Relaxed structures from a DFT study of these cases:
- MoCl5 adsorbed on a full inhibitor layer of trimethoxy(propyl)silane (bound by Si(nPr)(OMe)3 → SiC6H15O3* + ½ H2; 1.8 per nm²) on bare Pt(111)
- the reaction MoCl5 → MoCl4* + Cl* at a full inhibitor layer of trimethoxy(propyl)silane (bound by Si(nPr)(OMe)3 → SiC6H15O3* + ½ H2; 1.8 per nm²) on bare Pt(111)
- the reaction MoCl5 → MoCl5* (between the inhibitors) at a full inhibitor layer of trimethoxy(propyl)silane (bound by Si(nPr)(OMe)3 → SiC6H15O3* + ½ H2; 1.8 per nm²) on bare Pt(111)
- MoCl5 adsorbed on a full inhibitor layer of trimethoxy(propyl)silane (bound by Si(nPr)(OMe)3 → SiC6H15O3* + ½ H2; 1.8 per nm²), less one molecule per cell, on bare Pt(111)
- the reaction MoCl5 → MoCl4* + Cl* at a full inhibitor layer of trimethoxy(propyl)silane (bound by Si(nPr)(OMe)3 → SiC6H15O3* + ½ H2; 1.8 per nm²), less one molecule per cell, on bare Pt(111)

They can include metastable forms and reference structures, such as a clean host or a free molecule. Learned potentials proposed many of the starting structures, and made any amorphous part.

A slab (C18Cl5H45MoO9Pt100Si3, net moment 1.8 μB), relaxed in r2SCAN+rVV10 with the first 50 atoms held:
181
Lattice="13.878 0 0 -6.939 12.0187 0 0 0 30" pbc="T T F"
Pt 0 1.602 6
Pt 2.776 1.602 6
Pt 5.551 1.602 6
Pt 8.327 1.602 6
Pt 11.102 1.602 6
Pt -1.388 4.006 6
Pt 1.388 4.006 6
Pt 4.163 4.006 6
Pt 6.939 4.006 6
Pt 9.715 4.006 6
Pt -2.776 6.41 6
Pt 0 6.41 6
Pt 2.776 6.41 6
Pt 5.551 6.41 6
Pt 8.327 6.41 6
Pt -4.163 8.814 6
Pt -1.388 8.814 6
Pt 1.388 8.814 6
Pt 4.163 8.814 6
Pt 6.939 8.814 6
Pt -5.551 11.217 6
Pt -2.776 11.217 6
Pt 0 11.217 6
Pt 2.776 11.217 6
Pt 5.551 11.217 6
Pt 1.388 0.801 8.266
Pt 4.163 0.801 8.266
Pt 6.939 0.801 8.266
Pt 9.715 0.801 8.266
Pt 12.49 0.801 8.266
Pt 0 3.205 8.266
Pt 2.776 3.205 8.266
Pt 5.551 3.205 8.266
Pt 8.327 3.205 8.266
Pt 11.102 3.205 8.266
Pt -1.388 5.609 8.266
Pt 1.388 5.609 8.266
Pt 4.163 5.609 8.266
Pt 6.939 5.609 8.266
Pt 9.715 5.609 8.266
Pt -2.776 8.012 8.266
Pt 0 8.012 8.266
Pt 2.776 8.012 8.266
Pt 5.551 8.012 8.266
Pt 8.327 8.012 8.266
Pt -4.163 10.416 8.266
Pt -1.388 10.416 8.266
Pt 1.388 10.416 8.266
Pt 4.163 10.416 8.266
Pt 6.939 10.416 8.266
Pt 2.769 0.015 10.526
Pt 5.553 0.011 10.505
Pt -1.384 2.4 10.497
Pt 1.401 2.38 10.525
Pt 6.932 2.391 10.504
Pt 9.741 2.401 10.497
Pt -2.769 4.825 10.537
Pt 0.009 4.805 10.501
Pt 2.795 4.793 10.508
Pt 5.546 4.794 10.51
Pt 8.332 4.796 10.49
Pt 1.382 7.195 10.493
Pt 4.18 7.224 10.487
Pt 6.963 7.206 10.486
Pt -5.53 9.607 10.494
Pt -2.766 9.612 10.504
Pt -0.008 9.597 10.498
Pt 2.794 9.619 10.505
Pt 5.57 9.632 10.544
Pt 1.421 12.002 10.503
Pt 6.925 11.999 10.54
Pt 4.152 2.392 10.569
Pt -4.134 7.193 10.553
Pt -1.395 7.197 10.57
Pt 4.187 12.009 10.577
Pt 1.416 8.806 12.749
Pt 0.01 1.592 12.764
Pt 5.564 1.578 12.822
Pt 8.344 1.596 12.75
Pt 11.125 1.592 12.823
Pt -1.382 3.988 12.771
Pt 1.383 4.015 12.759
Pt 4.177 4.016 12.824
Pt 6.976 4.006 12.773
Pt 9.724 3.995 12.777
Pt 0.021 6.399 12.82
Pt 2.803 6.409 12.754
Pt 5.582 6.408 12.764
Pt 8.336 6.389 12.787
Pt -4.172 8.807 12.79
Pt -1.375 8.818 12.818
Pt 4.184 8.778 12.782
Pt 6.962 8.786 12.775
Pt -5.53 11.195 12.779
Pt -2.78 11.199 12.768
Pt 0.007 11.209 12.751
Pt 2.78 11.197 12.837
Pt 2.762 1.591 12.974
Pt -2.789 6.396 13.013
Pt 5.584 11.176 13.009
H 0.5 1.853 15.012
C 2.647 1.589 15.064
C -2.711 6.192 15.094
H 4.535 8.64 15.135
C 5.723 11.22 15.097
O 5.506 1.572 15.162
O 4.163 3.979 15.18
H -2.337 5.161 15.185
O 0.042 6.516 15.195
H -4.628 8.289 15.22
O -1.311 8.828 15.197
H 6.981 9.467 15.182
O 2.778 11.253 15.161
H 2.657 0.523 15.332
O 11.118 1.531 15.336
H 9.682 3.017 15.272
H 9.073 5.719 15.3
H 0.914 10.433 15.3
H 6.51 11.969 15.251
H 7.444 0.941 15.376
H 1.374 3.314 15.392
H 1.914 7.393 15.365
H 7.23 2.704 15.466
H 4.231 5.997 15.493
H -1.301 10.851 15.516
C 1.364 2.234 15.593
H 5.809 5.189 15.572
Si 4.174 2.41 15.705
H 1.821 5.652 15.713
Si -1.342 7.261 15.731
H -2.897 10.088 15.662
C 6.81 1.741 15.764
C 4.755 5.108 15.847
C 9.841 6.29 15.841
C 1.316 6.61 15.843
C 6.172 9.923 15.775
Si 4.159 11.954 15.761
C -1.833 9.974 15.889
C 1.802 10.528 15.928
C 10.323 2.523 16.011
C 9.33 7.69 16.14
C 5.097 8.884 16.054
H 2.18 9.533 16.166
H 5.543 7.956 16.42
H 10.997 3.26 16.453
H 8.341 7.646 16.601
H 6.644 10.202 16.73
H 6.745 1.687 16.85
H 9.713 2.076 16.8
H 9.968 5.761 16.797
H -3.886 8.211 16.838
H 4.386 9.239 16.805
H 1.578 11.07 16.848
H 4.653 4.992 16.926
H 1.185 6.829 16.905
H -1.681 9.852 16.962
C 1.089 1.976 17.073
H 1.056 0.903 17.285
O 4.299 2.55 17.317
O -1.267 7.423 17.344
H 0.124 2.404 17.352
O 3.949 11.772 17.357
H 4.716 0.535 17.72
H 1.852 2.425 17.709
Cl 7.508 4.462 17.736
H -1.183 5.374 17.792
H 12.226 1.158 18.131
C 4.524 1.481 18.237
C -1.39 6.338 18.27
C 11.715 0.234 18.412
H -2.396 6.322 18.689
H 5.518 11.494 18.675
H 3.643 1.363 18.871
H 5.389 1.726 18.853
Cl 8.301 1.621 19.144
H -0.671 6.493 19.074
H 11.077 0.441 19.268
Cl 10.907 3.56 19.566
Mo 8.668 3.948 19.622
Cl 9.071 6.248 19.942
Cl 7.546 3.767 21.552

A slab (C18Cl5H45MoO9Pt100Si3, net moment 1.8 μB), relaxed in r2SCAN+rVV10 with the first 50 atoms held:
181
Lattice="13.878 0 0 -6.939 12.0187 0 0 0 30" pbc="T T F"
Pt 0 1.602 6
Pt 2.776 1.602 6
Pt 5.551 1.602 6
Pt 8.327 1.602 6
Pt 11.102 1.602 6
Pt -1.388 4.006 6
Pt 1.388 4.006 6
Pt 4.163 4.006 6
Pt 6.939 4.006 6
Pt 9.715 4.006 6
Pt -2.776 6.41 6
Pt 0 6.41 6
Pt 2.776 6.41 6
Pt 5.551 6.41 6
Pt 8.327 6.41 6
Pt -4.163 8.814 6
Pt -1.388 8.814 6
Pt 1.388 8.814 6
Pt 4.163 8.814 6
Pt 6.939 8.814 6
Pt -5.551 11.217 6
Pt -2.776 11.217 6
Pt 0 11.217 6
Pt 2.776 11.217 6
Pt 5.551 11.217 6
Pt 1.388 0.801 8.266
Pt 4.163 0.801 8.266
Pt 6.939 0.801 8.266
Pt 9.715 0.801 8.266
Pt 12.49 0.801 8.266
Pt 0 3.205 8.266
Pt 2.776 3.205 8.266
Pt 5.551 3.205 8.266
Pt 8.327 3.205 8.266
Pt 11.102 3.205 8.266
Pt -1.388 5.609 8.266
Pt 1.388 5.609 8.266
Pt 4.163 5.609 8.266
Pt 6.939 5.609 8.266
Pt 9.715 5.609 8.266
Pt -2.776 8.012 8.266
Pt 0 8.012 8.266
Pt 2.776 8.012 8.266
Pt 5.551 8.012 8.266
Pt 8.327 8.012 8.266
Pt -4.163 10.416 8.266
Pt -1.388 10.416 8.266
Pt 1.388 10.416 8.266
Pt 4.163 10.416 8.266
Pt 6.939 10.416 8.266
Pt 2.768 0.019 10.524
Pt 5.553 0.012 10.505
Pt -1.382 2.403 10.495
Pt 1.403 2.385 10.522
Pt 6.927 2.392 10.506
Pt 9.741 2.404 10.496
Pt -2.769 4.831 10.533
Pt 0.011 4.812 10.503
Pt 2.796 4.797 10.51
Pt 5.542 4.795 10.511
Pt 8.329 4.801 10.486
Pt 1.377 7.199 10.496
Pt 4.178 7.228 10.484
Pt 6.963 7.212 10.484
Pt -5.527 9.612 10.492
Pt -2.763 9.612 10.508
Pt -0.011 9.599 10.5
Pt 2.792 9.624 10.506
Pt 5.569 9.635 10.542
Pt 1.423 12.006 10.504
Pt 6.923 12.002 10.537
Pt 4.152 2.393 10.571
Pt -4.133 7.199 10.552
Pt -1.396 7.2 10.574
Pt 4.186 12.009 10.578
Pt 8.348 1.61 12.746
Pt 1.416 8.812 12.746
Pt 0.009 11.218 12.747
Pt 0.005 1.599 12.761
Pt 5.569 1.59 12.823
Pt 11.123 1.607 12.817
Pt -1.384 3.997 12.764
Pt 1.384 4.017 12.756
Pt 4.179 4.032 12.825
Pt 6.975 4.019 12.771
Pt 9.72 4.007 12.771
Pt 0.024 6.403 12.824
Pt 2.807 6.422 12.751
Pt 5.583 6.422 12.761
Pt 8.33 6.4 12.786
Pt -4.175 8.816 12.793
Pt -1.379 8.833 12.822
Pt 4.185 8.787 12.784
Pt 6.962 8.793 12.776
Pt -5.533 11.201 12.776
Pt -2.785 11.212 12.761
Pt 2.779 11.203 12.84
Pt 2.754 1.597 12.969
Pt -2.797 6.403 13.003
Pt 5.587 11.179 13.005
H 0.496 1.859 15.012
C 2.641 1.588 15.059
O 5.499 1.564 15.128
C -2.738 6.201 15.085
C 5.738 11.218 15.092
O 4.158 3.979 15.16
H -2.388 5.163 15.182
O 0.028 6.5 15.168
H -4.583 8.358 15.227
H 4.549 8.643 15.153
O -1.305 8.824 15.169
H 6.996 9.466 15.16
O 2.785 11.253 15.155
H 6.523 11.971 15.242
H 2.652 0.521 15.325
O 11.129 1.529 15.325
H 9.694 3.018 15.273
H 9.031 5.795 15.28
H 0.978 10.311 15.294
H 7.398 0.834 15.377
H 1.374 3.314 15.404
H 1.886 7.399 15.39
H 7.273 2.608 15.454
H 5.779 5.225 15.539
H 4.178 5.994 15.516
H -1.249 10.843 15.513
C 1.361 2.233 15.595
H -2.865 10.116 15.633
C 6.802 1.669 15.749
Si 4.173 2.408 15.683
H 1.817 5.642 15.665
Si -1.354 7.254 15.705
Si 4.173 11.951 15.749
C 4.734 5.113 15.837
C 9.816 6.336 15.83
C 1.299 6.587 15.829
C 6.197 9.923 15.767
C -1.807 9.975 15.869
C 1.842 10.496 15.934
C 10.332 2.515 16.008
C 9.35 7.747 16.142
C 5.127 8.883 16.062
H 2.282 9.542 16.23
H 5.581 7.954 16.413
H 11.004 3.245 16.462
H 8.356 7.731 16.595
H 6.687 10.202 16.712
H 6.715 1.625 16.834
H 9.717 2.058 16.788
H 9.92 5.792 16.781
H 4.433 9.233 16.83
H 1.56 11.063 16.822
H 4.66 4.97 16.915
H 1.151 6.761 16.897
H -3.857 8.24 16.851
H -1.666 9.836 16.942
C 1.09 1.96 17.073
H 1.063 0.885 17.275
O 4.314 2.546 17.293
O -1.266 7.417 17.316
O 3.963 11.774 17.346
H 0.123 2.38 17.358
H 4.579 0.506 17.706
H 1.852 2.407 17.711
Cl 7.509 4.437 17.654
H -1.288 5.362 17.747
H 12.122 1.257 18.129
C 4.505 1.473 18.216
C -1.432 6.332 18.237
C 11.712 0.28 18.394
H 5.592 11.609 18.615
H -2.431 6.366 18.673
H 5.425 1.648 18.776
H 3.66 1.441 18.905
H -0.692 6.438 19.03
Cl 8.293 1.613 19.109
H 11.083 0.401 19.273
Cl 10.867 3.586 19.593
Mo 8.623 3.951 19.576
Cl 8.996 6.263 19.879
Cl 7.447 3.777 21.472

A slab (C18Cl5H45MoO9Pt100Si3, net moment 2.1 μB), relaxed in r2SCAN+rVV10 with the first 50 atoms held:
181
Lattice="13.878 0 0 -6.939 12.0187 0 0 0 30" pbc="T T F"
Pt 0 1.602 6
Pt 2.776 1.602 6
Pt 5.551 1.602 6
Pt 8.327 1.602 6
Pt 11.102 1.602 6
Pt -1.388 4.006 6
Pt 1.388 4.006 6
Pt 4.163 4.006 6
Pt 6.939 4.006 6
Pt 9.715 4.006 6
Pt -2.776 6.41 6
Pt 0 6.41 6
Pt 2.776 6.41 6
Pt 5.551 6.41 6
Pt 8.327 6.41 6
Pt -4.163 8.814 6
Pt -1.388 8.814 6
Pt 1.388 8.814 6
Pt 4.163 8.814 6
Pt 6.939 8.814 6
Pt -5.551 11.217 6
Pt -2.776 11.217 6
Pt 0 11.217 6
Pt 2.776 11.217 6
Pt 5.551 11.217 6
Pt 1.388 0.801 8.266
Pt 4.163 0.801 8.266
Pt 6.939 0.801 8.266
Pt 9.715 0.801 8.266
Pt 12.49 0.801 8.266
Pt 0 3.205 8.266
Pt 2.776 3.205 8.266
Pt 5.551 3.205 8.266
Pt 8.327 3.205 8.266
Pt 11.102 3.205 8.266
Pt -1.388 5.609 8.266
Pt 1.388 5.609 8.266
Pt 4.163 5.609 8.266
Pt 6.939 5.609 8.266
Pt 9.715 5.609 8.266
Pt -2.776 8.012 8.266
Pt 0 8.012 8.266
Pt 2.776 8.012 8.266
Pt 5.551 8.012 8.266
Pt 8.327 8.012 8.266
Pt -4.163 10.416 8.266
Pt -1.388 10.416 8.266
Pt 1.388 10.416 8.266
Pt 4.163 10.416 8.266
Pt 6.939 10.416 8.266
Pt 1.399 2.418 10.501
Pt 4.202 2.414 10.538
Pt 6.961 2.358 10.534
Pt 12.474 2.415 10.507
Pt -2.743 4.832 10.537
Pt 0.025 4.789 10.547
Pt 2.775 4.797 10.549
Pt 5.56 4.796 10.486
Pt 8.351 4.785 10.473
Pt -4.102 7.179 10.549
Pt 1.364 7.19 10.499
Pt 4.149 7.21 10.489
Pt 6.972 7.204 10.46
Pt -5.501 9.583 10.482
Pt -0.008 9.608 10.502
Pt 2.795 9.614 10.485
Pt 5.584 9.633 10.518
Pt -6.938 12.016 10.503
Pt -4.141 12.012 10.487
Pt -1.401 12.01 10.54
Pt 1.419 11.991 10.518
Pt 9.717 2.358 10.555
Pt -1.407 7.215 10.627
Pt -2.751 9.611 10.553
Pt 4.211 12.004 10.577
Pt 0.044 1.586 12.741
Pt 2.771 1.602 12.732
Pt 6.995 3.991 12.733
Pt 5.601 6.423 12.708
Pt 8.351 6.379 12.739
Pt 1.45 8.806 12.715
Pt 6.985 8.775 12.745
Pt -5.539 11.2 12.7
Pt -1.375 3.99 12.799
Pt 4.226 3.996 12.808
Pt 9.765 3.986 12.752
Pt 0.006 6.345 12.82
Pt 2.804 6.425 12.783
Pt -4.149 8.731 12.788
Pt 4.223 8.803 12.761
Pt 0.041 11.22 12.774
Pt 2.842 11.171 12.815
Pt 5.565 1.579 12.884
Pt 8.391 1.572 12.882
Pt 11.192 1.556 12.851
Pt -1.314 8.701 12.889
Pt -2.763 11.189 12.864
Pt 1.407 3.985 12.976
Pt 5.633 11.153 13.007
Pt -2.803 6.359 13.257
C 1.559 3.762 15.05
H 9.004 4.727 14.981
H 7.381 9.39 14.977
C 6.132 11.165 15.049
Mo -1.186 11.863 15.006
O 4.265 4.468 15.101
H 5.676 5.988 15.137
O 2.661 6.518 15.082
H 8.074 7.02 15.101
Cl -0.744 9.411 15.073
H 6.935 11.916 15.079
Cl 7.909 1.116 15.192
H 2.038 2.776 15.168
H -0.435 3.008 15.222
H 2.719 8.556 15.246
Cl -3.496 11.068 15.177
O 11.407 1.395 15.33
H -2.402 5.003 15.317
C -3.05 5.892 15.299
H 4.999 8.547 15.278
H 6.282 4.325 15.404
H 9.977 2.858 15.455
C 5.473 5.024 15.623
C 0.204 3.728 15.75
H -0.283 4.704 15.682
Si 2.797 4.985 15.661
C 9.42 5.425 15.724
C 6.666 9.873 15.671
O 3.32 10.985 15.727
Cl 4.822 1.858 15.755
C 2.285 7.712 15.782
H 1.202 7.795 15.794
Si 4.672 11.874 15.913
C 8.395 6.508 16.019
C 10.741 2.409 16.084
C 5.634 8.851 16.119
H 11.468 3.17 16.368
H 1.525 10.255 16.365
H 7.515 6.067 16.486
H 6.127 7.958 16.506
H 7.291 10.159 16.529
H 9.55 4.827 16.635
H 5.385 5.166 16.703
Si -2.435 6.936 16.728
H 8.78 7.274 16.692
O -0.797 6.855 16.818
H 2.685 7.669 16.795
O -3.05 8.435 16.782
C 2.414 10.711 16.795
H 4.985 9.245 16.906
H 10.276 1.995 16.982
C 0.322 3.304 17.216
H 1.017 2.467 17.326
O 2.889 5.2 17.276
Cl -0.854 11.461 17.337
H 2.112 11.621 17.312
H 2.872 10.028 17.517
O 4.881 11.963 17.536
H -0.007 0.36 17.566
H -0.645 2.982 17.608
H -3.711 10.135 17.688
H 3.56 3.272 17.76
H 0.68 4.125 17.836
H 0.024 8.513 17.769
C -0.159 7.449 17.95
C -3.455 9.112 17.963
O -3.006 6.282 18.134
H 0.791 6.938 18.114
C 13.048 0.077 18.23
C 3.376 4.247 18.218
H 10.861 4.22 18.359
H -4.324 8.621 18.413
H 4.311 4.614 18.647
H -1.45 5.001 18.652
H -2.651 9.149 18.702
H 6.361 11.148 18.714
C -2.532 5.115 18.766
H -0.774 7.351 18.851
H 12.941 0.844 18.999
H 2.643 4.132 19.018
H -2.77 5.175 19.83

A slab (C18H45O9Pt100Si3), relaxed in r2SCAN+rVV10 with the first 50 atoms held:
175
Lattice="13.878 0 0 -6.939 12.0187 0 0 0 27.5" pbc="T T F"
Pt 0 1.602 6
Pt 2.776 1.602 6
Pt 5.551 1.602 6
Pt 8.327 1.602 6
Pt 11.102 1.602 6
Pt -1.388 4.006 6
Pt 1.388 4.006 6
Pt 4.163 4.006 6
Pt 6.939 4.006 6
Pt 9.715 4.006 6
Pt -2.776 6.41 6
Pt 0 6.41 6
Pt 2.776 6.41 6
Pt 5.551 6.41 6
Pt 8.327 6.41 6
Pt -4.163 8.814 6
Pt -1.388 8.814 6
Pt 1.388 8.814 6
Pt 4.163 8.814 6
Pt 6.939 8.814 6
Pt -5.551 11.217 6
Pt -2.776 11.217 6
Pt 0 11.217 6
Pt 2.776 11.217 6
Pt 5.551 11.217 6
Pt 1.388 0.801 8.266
Pt 4.163 0.801 8.266
Pt 6.939 0.801 8.266
Pt 9.715 0.801 8.266
Pt 12.49 0.801 8.266
Pt 0 3.205 8.266
Pt 2.776 3.205 8.266
Pt 5.551 3.205 8.266
Pt 8.327 3.205 8.266
Pt 11.102 3.205 8.266
Pt -1.388 5.609 8.266
Pt 1.388 5.609 8.266
Pt 4.163 5.609 8.266
Pt 6.939 5.609 8.266
Pt 9.715 5.609 8.266
Pt -2.776 8.012 8.266
Pt 0 8.012 8.266
Pt 2.776 8.012 8.266
Pt 5.551 8.012 8.266
Pt 8.327 8.012 8.266
Pt -4.163 10.416 8.266
Pt -1.388 10.416 8.266
Pt 1.388 10.416 8.266
Pt 4.163 10.416 8.266
Pt 6.939 10.416 8.266
Pt -1.389 2.413 10.511
Pt 1.388 2.404 10.529
Pt 4.17 2.401 10.521
Pt 6.951 2.393 10.495
Pt 9.738 2.401 10.508
Pt -2.762 4.838 10.546
Pt 0.032 4.785 10.547
Pt 5.532 4.797 10.509
Pt 8.327 4.806 10.482
Pt 1.379 7.191 10.497
Pt 4.149 7.21 10.493
Pt 6.938 7.21 10.479
Pt -5.535 9.602 10.5
Pt -2.765 9.604 10.515
Pt -0.009 9.599 10.5
Pt 2.778 9.618 10.504
Pt 5.553 9.631 10.534
Pt -4.17 12.017 10.482
Pt -1.377 12.017 10.485
Pt 1.42 12.007 10.508
Pt 6.92 12.004 10.528
Pt 2.77 4.779 10.569
Pt -4.139 7.204 10.553
Pt -1.399 7.19 10.564
Pt 4.187 12.009 10.571
Pt 0.018 1.571 12.759
Pt 2.791 1.564 12.772
Pt 5.577 1.58 12.784
Pt 8.327 1.599 12.782
Pt 11.114 1.607 12.809
Pt -1.405 4.02 12.786
Pt 4.172 3.987 12.826
Pt 6.961 3.992 12.755
Pt 9.708 4.011 12.771
Pt -0.003 6.398 12.796
Pt 2.769 6.408 12.791
Pt 5.541 6.409 12.765
Pt 8.299 6.401 12.753
Pt -4.176 8.827 12.802
Pt -1.368 8.808 12.818
Pt 1.396 8.792 12.761
Pt 4.157 8.781 12.775
Pt 6.942 8.792 12.76
Pt -5.532 11.216 12.77
Pt -2.754 11.224 12.757
Pt 0.002 11.213 12.764
Pt 2.769 11.194 12.82
Pt 1.376 3.977 12.999
Pt 5.572 11.183 12.996
Pt -2.825 6.434 13.063
H 8.049 6.864 15.021
H 6.834 9.231 15.004
C 1.31 3.673 15.063
H -0.838 3.797 15.077
O 4.209 3.957 15.11
C 5.718 11.075 15.084
H 1.359 2.578 15.173
C -2.923 6.467 15.153
O 11.21 1.47 15.33
H 6.177 4.533 15.321
H 9.516 4.861 15.263
O 2.812 11.167 15.327
H 6.581 11.722 15.311
H 9.508 2.644 15.396
H -2.035 5.864 15.388
O -1.128 8.778 15.37
H 0.921 8.861 15.404
H 5.138 9.018 15.391
H 0.769 11.002 15.417
H -2.841 11.089 15.386
H 0.269 7.232 15.547
O -3.747 9.218 15.534
H 5.851 2.802 15.575
H -0.034 5.259 15.626
H 4.545 6.751 15.644
C 5.999 9.662 15.594
H -4.596 11.073 15.649
C 0.006 4.169 15.689
H 8.314 0.604 15.762
C 5.481 3.813 15.761
C 9.755 5.772 15.822
Si 4.222 11.899 15.779
Si 2.797 4.394 15.88
Si -2.562 8.137 15.87
C 0.121 8.27 15.857
C -3.657 10.586 15.923
C 1.562 11.557 15.921
C 10.431 2.483 15.963
H 11.013 3.403 15.952
O 2.632 6.005 15.987
C 8.473 6.571 15.996
H 3.309 7.923 16.131
C 3.682 6.911 16.303
H 7.716 5.974 16.511
H 8.623 7.494 16.556
H 3.482 1.895 16.775
H 5.373 3.993 16.833
H 10.099 5.438 16.814
H 0.156 8.35 16.945
H 10.189 2.207 16.994
H -3.489 10.673 17.003
H 1.574 11.326 16.988
C -0.205 3.715 17.132
C 6.39 9.572 17.069
H -0.177 2.624 17.194
H 3.985 6.806 17.349
H 6.647 8.541 17.321
H 7.265 10.195 17.281
O 3.004 3.836 17.415
O 4.114 11.874 17.421
H -1.18 4.047 17.498
O -2.37 8.034 17.5
C 3.154 2.446 17.666
H 5.576 9.887 17.722
H 0.559 4.115 17.801
H 13.024 0.374 17.886
H 2.204 2.022 18.004
H -4.212 8.664 18.245
C 12.006 0.456 18.282
H 11.78 1.515 18.436
H 3.9 2.308 18.451
C -3.378 7.997 18.489
H -3.773 6.983 18.612
H 5.032 11.963 19.245
H -2.939 8.316 19.436

A slab (C18Cl5H45MoO9Pt100Si3, net moment 2 μB), relaxed in r2SCAN+rVV10 with the first 50 atoms held:
181
Lattice="13.878 0 0 -6.939 12.0187 0 0 0 30" pbc="T T F"
Pt 0 1.602 6
Pt 2.776 1.602 6
Pt 5.551 1.602 6
Pt 8.327 1.602 6
Pt 11.102 1.602 6
Pt -1.388 4.006 6
Pt 1.388 4.006 6
Pt 4.163 4.006 6
Pt 6.939 4.006 6
Pt 9.715 4.006 6
Pt -2.776 6.41 6
Pt 0 6.41 6
Pt 2.776 6.41 6
Pt 5.551 6.41 6
Pt 8.327 6.41 6
Pt -4.163 8.814 6
Pt -1.388 8.814 6
Pt 1.388 8.814 6
Pt 4.163 8.814 6
Pt 6.939 8.814 6
Pt -5.551 11.217 6
Pt -2.776 11.217 6
Pt 0 11.217 6
Pt 2.776 11.217 6
Pt 5.551 11.217 6
Pt 1.388 0.801 8.266
Pt 4.163 0.801 8.266
Pt 6.939 0.801 8.266
Pt 9.715 0.801 8.266
Pt 12.49 0.801 8.266
Pt 0 3.205 8.266
Pt 2.776 3.205 8.266
Pt 5.551 3.205 8.266
Pt 8.327 3.205 8.266
Pt 11.102 3.205 8.266
Pt -1.388 5.609 8.266
Pt 1.388 5.609 8.266
Pt 4.163 5.609 8.266
Pt 6.939 5.609 8.266
Pt 9.715 5.609 8.266
Pt -2.776 8.012 8.266
Pt 0 8.012 8.266
Pt 2.776 8.012 8.266
Pt 5.551 8.012 8.266
Pt 8.327 8.012 8.266
Pt -4.163 10.416 8.266
Pt -1.388 10.416 8.266
Pt 1.388 10.416 8.266
Pt 4.163 10.416 8.266
Pt 6.939 10.416 8.266
Pt 2.777 0.003 10.503
Pt -1.391 2.415 10.502
Pt 4.161 2.414 10.521
Pt 6.97 2.386 10.488
Pt 9.729 2.385 10.548
Pt 0.009 4.784 10.548
Pt 5.533 4.798 10.482
Pt 8.351 4.807 10.467
Pt -2.755 4.854 10.541
Pt 1.353 7.182 10.512
Pt 4.133 7.212 10.485
Pt 6.954 7.203 10.46
Pt -5.517 9.591 10.5
Pt -2.765 9.602 10.522
Pt -0.014 9.589 10.498
Pt 2.772 9.619 10.491
Pt 5.554 9.637 10.514
Pt -1.37 12.015 10.463
Pt 1.435 12.014 10.506
Pt 1.412 2.397 10.58
Pt 2.751 4.796 10.559
Pt -4.113 7.219 10.617
Pt -6.923 11.994 10.562
Pt 4.211 12.014 10.576
Pt -1.419 7.218 10.661
Pt 5.579 1.63 12.744
Pt 6.964 4.003 12.71
Pt 5.539 6.413 12.721
Pt 1.401 8.796 12.749
Pt 6.886 8.759 12.716
Pt -2.683 11.238 12.702
Pt 0.067 11.222 12.742
Pt -0.038 1.611 12.786
Pt 11.132 1.576 12.844
Pt -1.43 4.006 12.809
Pt 4.178 4.008 12.802
Pt 9.73 4.009 12.766
Pt -0.033 6.367 12.839
Pt 2.757 6.413 12.803
Pt 8.28 6.356 12.756
Pt -4.184 8.678 12.82
Pt 4.144 8.789 12.765
Pt -5.647 11.233 12.756
Pt 2.793 11.18 12.825
Pt 2.755 1.598 12.853
Pt 8.362 1.606 12.861
Pt -1.356 8.744 12.911
Pt 1.346 3.999 12.99
Pt 5.521 11.157 13.038
Pt -2.852 6.352 13.342
Cl -4.574 10.172 14.638
Mo 5.606 0.064 14.84
H 8.911 4.759 15.035
H 6.898 9.168 15.016
C 1.333 3.871 15.072
O 4.193 4.202 15.084
H 7.939 7.048 15.123
H 4.421 8.599 15.149
Cl -1.091 9.663 15.117
C 5.847 11.059 15.102
Cl 3.45 1.194 15.174
Cl 7.645 1.373 15.189
H -0.793 3.684 15.182
H 5.737 5.58 15.152
O 2.779 6.424 15.217
H 6.718 11.721 15.211
H 1.504 2.808 15.274
O 11.345 1.43 15.438
H 9.944 2.927 15.433
C -3.179 5.97 15.397
H 2.223 8.388 15.355
H 6.185 3.878 15.466
H -2.503 5.109 15.486
H -0.231 5.314 15.524
C 5.438 4.652 15.648
C -0.004 4.259 15.696
Si 2.779 4.842 15.679
C 6.204 9.694 15.695
O 3.002 11.118 15.675
C 9.287 5.471 15.784
H 0.941 7.237 15.798
C 2.009 7.449 15.867
Si 4.422 11.874 15.936
C 8.222 6.526 16.045
C 5.06 8.758 16.03
C 10.588 2.413 16.144
H 1.189 10.356 16.205
H 5.438 7.78 16.335
H 7.327 6.058 16.455
H 11.276 3.132 16.591
H 6.804 9.877 16.599
H 5.318 4.825 16.719
H 9.41 4.882 16.705
O -3.34 8.592 16.722
C 2.058 10.793 16.693
Si -2.685 7.112 16.802
H 8.548 7.282 16.758
H 4.433 9.147 16.836
H 9.971 1.966 16.929
H 2.325 7.516 16.91
O -1.055 7.119 16.977
Cl 5.565 0.026 17.227
C -0.072 3.949 17.19
H 1.739 11.68 17.242
O 2.939 4.895 17.305
H 0.226 2.916 17.387
H 2.487 10.074 17.397
H -4.083 10.358 17.404
H 2.709 2.838 17.648
H -1.087 4.084 17.559
O 4.579 11.845 17.571
H 13.545 0.312 17.74
H -0.255 8.891 17.708
H 0.575 4.611 17.766
C -3.796 9.385 17.804
C -0.475 7.872 18.04
C 3.158 3.728 18.097
H 4.229 3.545 18.213
O -3.318 6.543 18.218
C 12.59 0.443 18.263
H 0.45 7.381 18.344
H -4.657 8.917 18.292
H 12.405 1.514 18.386
H -3.01 9.542 18.548
H 10.727 4.504 18.576
H -1.142 7.925 18.906
C -2.87 5.471 19.012
H 2.715 3.894 19.079
H -1.783 5.488 19.144
H 5.73 12.004 19.25
H 10.534 5.55 19.992
